Relaxed structures: Cs2HgTe2

In Cs2HgTe2, every Cs atom was replaced by Li, Na or K. Each began in the structure of Cs2HgTe2, and the atoms and the lattice relaxed within its symmetry.

Cs2HgTe2 (I4/mmm), relaxed in PBEsol (VASP):
{"group": "I4/mmm", "cell": {"a": 5.468, "c": 18.333}, "sites": [["Cs", "4e", 0, 0, 0.3467], ["Hg", "2a", 0, 0, 0], ["Te", "4e", 0, 0, 0.1421]]}

Cs2HgTe2 (I4/mmm), relaxed in r2SCAN (VASP):
{"group": "I4/mmm", "cell": {"a": 5.572, "c": 18.534}, "sites": [["Cs", "4e", 0, 0, 0.3483], ["Hg", "2a", 0, 0, 0], ["Te", "4e", 0, 0, 0.1411]]}

Cs2HgTe2 (I4/mmm), relaxed in PBEsol+D3(BJ) (GPAW):
{"group": "I4/mmm", "cell": {"a": 5.334, "c": 17.613}, "sites": [["Cs", "4e", 0, 0, 0.3536], ["Hg", "2a", 0, 0, 0], ["Te", "4e", 0, 0, 0.1469]]}

Cs2HgTe2 (I4/mmm), relaxed in r2SCAN+D3(BJ) (VASP):
{"group": "I4/mmm", "cell": {"a": 5.518, "c": 18.278}, "sites": [["Cs", "4e", 0, 0, 0.3505], ["Hg", "2a", 0, 0, 0], ["Te", "4e", 0, 0, 0.1428]]}

Cs2HgTe2 (I4/mmm), relaxed in LDA (SIESTA):
{"group": "I4/mmm", "cell": {"a": 5.294, "c": 17.744}, "sites": [["Cs", "4e", 0, 0, 0.3501], ["Hg", "2a", 0, 0, 0], ["Te", "4e", 0, 0, 0.1463]]}

Li2HgTe2 (I4/mmm), unstable to distortion according to a learned potential, relaxed in PBEsol (VASP):
{"group": "I4/mmm", "cell": {"a": 4.177, "c": 16.784}, "sites": [["Hg", "2a", 0, 0, 0], ["Li", "4e", 0, 0, 0.3348], ["Te", "4e", 0, 0, 0.156]]}

Li2HgTe2 (I4/mmm), unstable to distortion according to a learned potential, relaxed in r2SCAN (VASP):
{"group": "I4/mmm", "cell": {"a": 4.223, "c": 17.084}, "sites": [["Hg", "2a", 0, 0, 0], ["Li", "4e", 0, 0, 0.3343], ["Te", "4e", 0, 0, 0.1537]]}

Li2HgTe2 (I4/mmm), unstable to distortion according to a learned potential, relaxed in PBEsol+D3(BJ) (GPAW):
{"group": "I4/mmm", "cell": {"a": 4.078, "c": 16.395}, "sites": [["Hg", "2a", 0, 0, 0], ["Li", "4e", 0, 0, 0.3365], ["Te", "4e", 0, 0, 0.1585]]}

Li2HgTe2 (I4/mmm), unstable to distortion according to a learned potential, relaxed in r2SCAN+D3(BJ) (VASP):
{"group": "I4/mmm", "cell": {"a": 4.176, "c": 16.905}, "sites": [["Hg", "2a", 0, 0, 0], ["Li", "4e", 0, 0, 0.3311], ["Te", "4e", 0, 0, 0.1549]]}

Li2HgTe2 (I4/mmm), unstable to distortion according to a learned potential, relaxed in LDA (SIESTA):
{"group": "I4/mmm", "cell": {"a": 4.074, "c": 16.607}, "sites": [["Hg", "2a", 0, 0, 0], ["Li", "4e", 0, 0, 0.3389], ["Te", "4e", 0, 0, 0.1576]]}

Na2HgTe2 (I4/mmm), unstable to distortion according to a learned potential, relaxed in HSE06 (VASP):
{"group": "I4/mmm", "cell": {"a": 4.59, "c": 17.728}, "sites": [["Hg", "2a", 0, 0, 0], ["Na", "4e", 0, 0, 0.3373], ["Te", "4e", 0, 0, 0.1477]]}

Na2HgTe2 (I4/mmm), unstable to distortion according to a learned potential, relaxed in PBEsol (VASP):
{"group": "I4/mmm", "cell": {"a": 4.545, "c": 17.381}, "sites": [["Hg", "2a", 0, 0, 0], ["Na", "4e", 0, 0, 0.3404], ["Te", "4e", 0, 0, 0.1503]]}

Na2HgTe2 (I4/mmm), unstable to distortion according to a learned potential, relaxed in PBEsol+D3(BJ) (GPAW):
{"group": "I4/mmm", "cell": {"a": 4.425, "c": 16.875}, "sites": [["Hg", "2a", 0, 0, 0], ["Na", "4e", 0, 0, 0.3434], ["Te", "4e", 0, 0, 0.1537]]}

Na2HgTe2 (I4/mmm), unstable to distortion according to a learned potential, relaxed in r2SCAN+D3(BJ) (VASP):
{"group": "I4/mmm", "cell": {"a": 4.518, "c": 17.366}, "sites": [["Hg", "2a", 0, 0, 0], ["Na", "4e", 0, 0, 0.3374], ["Te", "4e", 0, 0, 0.1505]]}

Na2HgTe2 (I4/mmm), unstable to distortion according to a learned potential, relaxed in LDA (SIESTA):
{"group": "I4/mmm", "cell": {"a": 4.389, "c": 17.114}, "sites": [["Hg", "2a", 0, 0, 0], ["Na", "4e", 0, 0, 0.3381], ["Te", "4e", 0, 0, 0.1521]]}

K2HgTe2 (I4/mmm), relaxed in PBEsol (VASP):
{"group": "I4/mmm", "cell": {"a": 5.004, "c": 17.88}, "sites": [["Hg", "2a", 0, 0, 0], ["K", "4e", 0, 0, 0.3438], ["Te", "4e", 0, 0, 0.1458]]}

K2HgTe2 (I4/mmm), relaxed in r2SCAN (VASP):
{"group": "I4/mmm", "cell": {"a": 5.062, "c": 18.043}, "sites": [["Hg", "2a", 0, 0, 0], ["K", "4e", 0, 0, 0.343], ["Te", "4e", 0, 0, 0.145]]}

K2HgTe2 (I4/mmm), relaxed in PBEsol+D3(BJ) (GPAW):
{"group": "I4/mmm", "cell": {"a": 4.86, "c": 17.227}, "sites": [["Hg", "2a", 0, 0, 0], ["K", "4e", 0, 0, 0.3486], ["Te", "4e", 0, 0, 0.1501]]}

K2HgTe2 (I4/mmm), relaxed in r2SCAN+D3(BJ) (VASP):
{"group": "I4/mmm", "cell": {"a": 5.006, "c": 17.83}, "sites": [["Hg", "2a", 0, 0, 0], ["K", "4e", 0, 0, 0.3442], ["Te", "4e", 0, 0, 0.1464]]}

K2HgTe2 (I4/mmm), relaxed in LDA (SIESTA):
{"group": "I4/mmm", "cell": {"a": 4.816, "c": 17.441}, "sites": [["Hg", "2a", 0, 0, 0], ["K", "4e", 0, 0, 0.3432], ["Te", "4e", 0, 0, 0.1487]]}
